Relaxed structures: Pm-3n W(100) on I-42m Ag2BaGeS4(001)

2 cells of W(100) on 1 of Ag2BaGeS4(001), with [01-1] along [010]; the film is strained by −4.4% and −4.4% in the plane and +2.8% along its normal. The learned potential PET-MAD placed the film on the substrate, for up to three pairs of terminations. DFT then relaxed up to 6 Å on each side of the interface, with the rest of the substrate held and the rest of the film rigid, and the same atoms of each slab alone.

The interface (Ag12Ba6Ge6S24W40), relaxed in r2SCAN+rVV10:
88
Lattice="6.8125 0 0 0 6.8125 0 0 0 50.4" pbc="T T F"
S 1.258 1.415 7.384
S 5.536 5.429 7.371
Ag 6.803 3.42 7.467
Ge 6.805 0.008 8.549
Ba 3.406 3.408 8.81
S 5.498 1.253 9.881
S 1.311 5.57 9.865
Ag 0 3.415 10.57
Ag 3.403 0 10.68
S 2.094 2.119 11.453
S 4.715 4.698 11.454
Ba 0 0 12.684
Ge 3.406 3.406 12.684
S 4.7 2.113 13.935
S 2.113 4.7 13.935
Ag 3.406 0 14.684
Ag 0 3.406 14.684
S 1.293 1.293 15.433
S 5.519 5.519 15.433
Ge 0 0 16.684
Ba 3.406 3.406 16.684
S 5.519 1.293 17.935
S 1.293 5.519 17.935
Ag 3.406 0 18.685
Ag 0 3.406 18.685
S 2.113 2.113 19.434
S 4.7 4.7 19.434
Ba 0 0 20.685
Ge 3.406 3.406 20.685
S 4.7 2.113 21.936
S 2.113 4.7 21.936
Ag 3.406 0 22.685
Ag 0 3.406 22.685
S 1.293 1.293 23.435
S 5.519 5.519 23.435
Ge 0 0 24.686
Ba 3.406 3.406 24.686
S 5.531 1.362 25.912
S 1.415 5.555 25.888
Ag 3.385 0.175 27.039
Ag 0.145 3.306 27.146
S 4.642 4.566 27.328
Ba 6.773 6.659 28.354
S 1.925 2.142 28.633
Ge 4.076 4.746 29.473
S 5.262 2.136 29.64
Ag 3.327 0.342 29.946
S 0.552 4.524 30.452
W 1.69 2.305 31.102
W 5.31 5.596 31.551
W 6.017 1.354 31.74
W 4.249 3.02 31.655
W 2.687 4.865 31.666
W 1.005 6.607 31.806
W 3.482 0.564 32.793
W 0.098 3.848 32.759
W 2.629 3.091 34.131
W 4.355 4.797 34.137
W 0.935 1.394 34.184
W 5.178 2.24 34.188
W 1.783 5.624 34.195
W 6.042 6.49 34.2
W 3.482 0.531 35.443
W 0.076 3.935 35.443
W 6.037 1.382 36.752
W 1.78 2.233 36.751
W 4.337 3.083 36.751
W 2.631 4.788 36.752
W 5.186 5.639 36.751
W 0.931 6.489 36.751
W 3.485 0.531 38.028
W 0.078 3.937 38.028
W 5.189 2.234 39.314
W 1.782 5.641 39.314
W 0.934 1.388 39.351
W 2.626 3.079 39.351
W 4.341 4.794 39.351
W 6.032 6.485 39.351
W 3.485 0.53 40.616
W 0.079 3.937 40.616
W 6.044 1.377 41.826
W 4.337 3.087 41.823
W 2.638 4.783 41.826
W 0.931 6.493 41.823
W 1.785 2.232 42.06
W 5.192 5.638 42.06
W 3.484 0.525 43.071
W 0.078 3.931 43.071

The strained slab of Pm-3n W(100) alone (W40), relaxed in r2SCAN+rVV10:
40
Lattice="6.8125 0 0 0 6.8125 0 0 0 25.6" pbc="T T F"
W 1.732 2.092 7.082
W 5.138 5.498 7.076
W 5.99 1.233 7.258
W 4.288 2.946 7.267
W 2.587 4.642 7.258
W 0.879 6.35 7.267
W 3.437 0.385 8.178
W 0.029 3.793 8.178
W 0.887 1.246 9.666
W 5.139 2.09 9.697
W 2.577 2.935 9.666
W 4.294 4.652 9.666
W 1.732 5.496 9.697
W 5.983 6.341 9.666
W 3.435 0.388 10.91
W 0.029 3.794 10.91
W 5.989 1.24 12.242
W 1.732 2.091 12.242
W 4.289 2.941 12.242
W 2.583 4.646 12.242
W 5.138 5.497 12.242
W 0.883 6.347 12.242
W 3.437 0.388 13.518
W 0.03 3.795 13.518
W 0.886 1.245 14.841
W 5.141 2.092 14.805
W 2.578 2.936 14.841
W 4.293 4.652 14.841
W 1.734 5.498 14.805
W 5.984 6.342 14.841
W 3.437 0.388 16.106
W 0.031 3.794 16.106
W 5.996 1.234 17.317
W 4.289 2.944 17.314
W 2.59 4.641 17.317
W 0.883 6.351 17.314
W 1.737 2.089 17.551
W 5.144 5.496 17.551
W 3.436 0.382 18.562
W 0.03 3.789 18.562

The interface (Ag12Ba6Ge6S24W40), relaxed in r2SCAN+rVV10:
88
Lattice="6.8125 0 0 0 6.8125 0 0 0 50.4" pbc="T T F"
S 1.258 1.415 7.126
S 5.536 5.429 7.113
Ag 6.803 3.42 7.208
Ge 6.805 0.008 8.29
Ba 3.406 3.408 8.552
S 5.498 1.253 9.623
S 1.311 5.57 9.607
Ag 0 3.415 10.312
Ag 3.403 0 10.422
S 2.094 2.119 11.195
S 4.715 4.698 11.196
Ba 0 0 12.425
Ge 3.406 3.406 12.425
S 4.7 2.113 13.676
S 2.113 4.7 13.676
Ag 3.406 0 14.426
Ag 0 3.406 14.426
S 1.293 1.293 15.175
S 5.519 5.519 15.175
Ge 0 0 16.426
Ba 3.406 3.406 16.426
S 5.519 1.293 17.677
S 1.293 5.519 17.677
Ag 3.406 0 18.426
Ag 0 3.406 18.426
S 2.113 2.113 19.176
S 4.7 4.7 19.176
Ba 0 0 20.427
Ge 3.406 3.406 20.427
S 4.7 2.113 21.677
S 2.113 4.7 21.677
Ag 3.406 0 22.427
Ag 0 3.406 22.427
S 1.293 1.293 23.176
S 5.519 5.519 23.176
Ge 0 0 24.427
Ba 3.406 3.406 24.427
S 5.471 1.224 25.723
S 1.199 5.449 25.718
Ag 6.551 3.468 26.497
Ag 3.447 6.611 26.459
S 2.031 2.011 26.741
S 4.552 4.66 27.755
Ge 3.077 3.077 28.386
Ba 0.247 0.212 28.59
S 1.175 3.99 29.297
S 4.125 1.293 29.363
Ag 4.256 5.101 30.407
W 4.628 1.018 31.645
W 1.27 4.379 31.623
W 6.368 2.73 32.756
W 2.947 6.134 32.76
W 0.412 0.183 32.939
W 3.807 3.584 32.942
W 5.547 5.305 32.896
W 2.122 1.898 32.959
W 4.669 1.04 34.213
W 1.258 4.456 34.218
W 2.114 0.199 35.43
W 0.405 1.906 35.424
W 5.518 3.602 35.418
W 3.812 5.311 35.418
W 2.966 2.753 35.495
W 6.367 6.16 35.488
W 4.669 1.052 36.764
W 1.261 4.461 36.762
W 0.407 0.202 38.038
W 2.113 1.907 38.037
W 6.371 2.758 38.038
W 3.813 3.608 38.038
W 5.52 5.313 38.037
W 2.965 6.164 38.038
W 4.668 1.055 39.353
W 1.262 4.461 39.353
W 2.119 0.197 40.609
W 0.407 1.909 40.608
W 2.966 2.757 40.578
W 5.525 3.603 40.609
W 3.813 5.315 40.608
W 6.372 6.163 40.578
W 4.67 1.052 42.066
W 1.263 4.459 42.066
W 0.409 0.203 43.01
W 2.114 1.905 43.016
W 3.816 3.61 43.01
W 5.52 5.311 43.016
W 6.373 2.761 43.231
W 2.966 6.167 43.231

The strained slab of Pm-3n W(100) alone (W40), relaxed in r2SCAN+rVV10:
40
Lattice="6.8125 0 0 0 6.8125 0 0 0 25.6" pbc="T T F"
W 4.675 1.106 7.077
W 1.268 4.511 7.077
W 6.38 2.81 8.12
W 2.97 6.213 8.121
W 0.41 0.243 8.272
W 2.127 1.968 8.271
W 3.812 3.653 8.272
W 5.537 5.37 8.271
W 4.675 1.106 9.53
W 1.268 4.512 9.533
W 2.122 0.253 10.777
W 0.416 1.958 10.776
W 2.972 2.809 10.834
W 5.528 3.659 10.776
W 3.823 5.365 10.777
W 6.378 6.215 10.834
W 4.675 1.106 12.123
W 1.269 4.512 12.123
W 0.415 0.253 13.383
W 2.121 1.958 13.382
W 6.379 2.809 13.384
W 3.821 3.659 13.383
W 5.527 5.364 13.382
W 2.973 6.215 13.384
W 4.676 1.106 14.698
W 1.269 4.512 14.698
W 2.973 2.808 15.923
W 6.38 6.214 15.923
W 2.127 0.247 15.954
W 0.415 1.96 15.953
W 5.533 3.654 15.954
W 3.821 5.366 15.953
W 4.677 1.103 17.412
W 1.271 4.51 17.412
W 0.417 0.254 18.355
W 2.122 1.956 18.361
W 3.823 3.661 18.355
W 5.528 5.362 18.361
W 6.38 2.812 18.576
W 2.974 6.218 18.576
